Relaxed structures: P63/mmc TaS2(0001) on Fm-3m InTe(100)

12 cells of TaS2(0001) on 6 of InTe(100), with [11-20] along [01-3]; the film is strained by +3.7% and −3.1% in the plane and −0.1% along its normal. The learned potential PET-MAD placed the film on the substrate, for up to three pairs of terminations. DFT then relaxed up to 6 Å on each side of the interface, with the rest of the substrate held and the rest of the film rigid, and the same atoms of each slab alone.

The interface (24 In, 48 S, 24 Ta and 24 Te atoms), relaxed in r2SCAN+rVV10:
120
Lattice="4.3823 8.7645 0 -8.7645 8.7645 0 0 0 35.84" pbc="T T F"
Te -0.003 4.377 7.117
Te -4.385 8.76 7.117
Te -0.003 8.76 7.117
Te 4.38 8.76 7.117
Te -4.385 13.142 7.117
Te -0.003 13.142 7.117
In -2.194 6.565 7.402
In 2.188 6.565 7.402
In -6.577 10.947 7.402
In -2.194 10.947 7.402
In 2.188 10.947 7.402
In -2.194 15.329 7.402
In 0.001 4.377 10.23
In -4.381 8.759 10.23
In 0.001 8.759 10.23
In -4.381 13.142 10.23
In 0.001 13.142 10.23
In -4.381 17.524 10.23
Te -2.191 6.57 10.414
Te 2.191 6.57 10.414
Te -6.574 10.952 10.414
Te -2.191 10.952 10.414
Te 2.191 10.952 10.414
Te -2.191 15.335 10.414
Te -0.004 0.009 13.448
Te -4.398 4.397 13.445
Te -4.38 8.768 13.447
Te 0.005 8.768 13.447
Te -4.373 13.147 13.419
Te 0.007 4.389 13.463
In -6.57 6.628 13.649
In -2.185 6.599 13.585
In 2.188 6.609 13.615
In -6.58 10.928 13.592
In -2.184 10.911 13.615
In 2.192 10.947 13.581
In -4.395 13.136 16.435
Te -2.186 2.328 16.481
Te -2.201 6.493 16.499
Te 2.227 6.465 16.533
Te -6.542 11.092 16.502
Te -2.165 11.097 16.521
In -4.344 4.394 16.571
Te -2.236 15.191 16.578
In 0.004 4.412 16.723
In -8.744 8.762 17.184
In -4.393 8.79 17.189
In 0.013 8.809 17.155
S -0.171 4.374 19.547
S -3.495 4.368 19.566
S -0.526 10.196 19.649
S 2.763 10.172 19.643
S -5.634 13.121 19.587
S -2.369 13.134 19.621
S -5.277 7.325 19.653
S -2.005 7.347 19.669
S 1.263 7.33 19.651
S -7.123 10.175 19.655
S -3.842 10.193 19.657
S -4.2 16.074 19.652
Ta -1.873 5.369 21.127
Ta 1.45 5.361 21.135
Ta -0.031 2.436 21.167
Ta -5.146 5.363 21.173
Ta -6.964 8.264 21.229
Ta 2.882 8.261 21.231
Ta -5.516 11.207 21.191
Ta -2.23 11.209 21.19
Ta 1.078 11.206 21.169
Ta -4.047 14.105 21.18
Ta -3.672 8.271 21.253
Ta -0.399 8.274 21.254
S -0.187 4.389 22.649
S -3.462 4.377 22.681
S 1.282 7.262 22.748
S -7.128 10.226 22.731
S -3.835 10.231 22.74
S -0.537 10.241 22.729
S 2.747 10.228 22.726
S -5.669 13.144 22.707
S -2.367 13.141 22.721
S -4.198 16.043 22.741
S -5.294 7.279 22.753
S -2.001 7.258 22.76
S -0.067 0.396 25.665
S -1.893 3.318 25.665
S 1.394 3.318 25.665
S -3.719 6.239 25.665
S -0.432 6.239 25.665
S 2.855 6.239 25.665
S -5.545 9.161 25.665
S -2.258 9.161 25.665
S 1.029 9.161 25.665
S -4.084 12.082 25.665
S -0.797 12.082 25.665
S -2.623 15.004 25.665
Ta -0.213 2.332 27.206
Ta -2.039 5.253 27.206
Ta 1.248 5.253 27.206
Ta -7.152 8.175 27.206
Ta -3.865 8.175 27.206
Ta -0.578 8.175 27.206
Ta 2.709 8.175 27.206
Ta -5.691 11.096 27.206
Ta -2.404 11.096 27.206
Ta 0.883 11.096 27.206
Ta -4.23 14.018 27.206
Ta -0.943 14.018 27.206
S -0.068 0.397 28.761
S -1.894 3.318 28.761
S 1.393 3.318 28.761
S -3.72 6.239 28.761
S -0.433 6.239 28.761
S 2.853 6.239 28.761
S -5.546 9.161 28.761
S -2.259 9.161 28.761
S 1.028 9.161 28.761
S -4.085 12.083 28.761
S -0.798 12.082 28.761
S -2.624 15.004 28.761

The strained slab of P63/mmc TaS2(0001) alone (48 S and 24 Ta atoms), relaxed in r2SCAN+rVV10:
72
Lattice="4.3823 8.7645 0 -8.7645 8.7645 0 0 0 22.4" pbc="T T F"
S -3.499 4.35 6.62
S -0.212 4.35 6.62
S -5.325 7.272 6.62
S -2.038 7.272 6.62
S 1.248 7.272 6.62
S -7.151 10.193 6.62
S -3.864 10.193 6.62
S -0.578 10.193 6.62
S 2.709 10.193 6.62
S -5.69 13.115 6.62
S -2.404 13.115 6.62
S -4.23 16.036 6.62
Ta -0.06 2.417 8.173
Ta -5.173 5.338 8.173
Ta -1.886 5.338 8.173
Ta 1.401 5.338 8.173
Ta -6.999 8.26 8.173
Ta -3.712 8.26 8.173
Ta -0.425 8.26 8.173
Ta 2.862 8.26 8.173
Ta -5.538 11.181 8.173
Ta -2.251 11.181 8.173
Ta 1.036 11.181 8.173
Ta -4.077 14.103 8.173
S -3.499 4.354 9.717
S -0.213 4.354 9.717
S -5.325 7.276 9.717
S -2.038 7.276 9.717
S 1.248 7.276 9.717
S -7.151 10.197 9.717
S -3.864 10.197 9.717
S -0.578 10.197 9.717
S 2.709 10.197 9.717
S -5.69 13.119 9.717
S -2.404 13.119 9.717
S -4.23 16.041 9.717
S -0.079 0.406 12.669
S -1.905 3.327 12.669
S 1.382 3.327 12.669
S -3.731 6.249 12.669
S -0.444 6.249 12.669
S 2.842 6.249 12.669
S -5.557 9.17 12.669
S -2.27 9.17 12.669
S 1.016 9.17 12.669
S -4.096 12.092 12.669
S -0.809 12.092 12.669
S -2.635 15.014 12.669
Ta -0.225 2.341 14.21
Ta -2.051 5.263 14.21
Ta 1.236 5.263 14.21
Ta -7.164 8.184 14.21
Ta -3.877 8.184 14.21
Ta -0.59 8.184 14.21
Ta 2.696 8.184 14.21
Ta -5.703 11.106 14.21
Ta -2.416 11.106 14.21
Ta 0.87 11.106 14.21
Ta -4.242 14.027 14.21
Ta -0.956 14.027 14.21
S -0.08 0.406 15.765
S -1.906 3.328 15.765
S 1.381 3.328 15.765
S -3.732 6.249 15.765
S -0.445 6.249 15.765
S 2.841 6.249 15.765
S -5.558 9.171 15.765
S -2.271 9.171 15.765
S 1.015 9.171 15.765
S -4.097 12.092 15.765
S -0.811 12.092 15.765
S -2.637 15.014 15.765
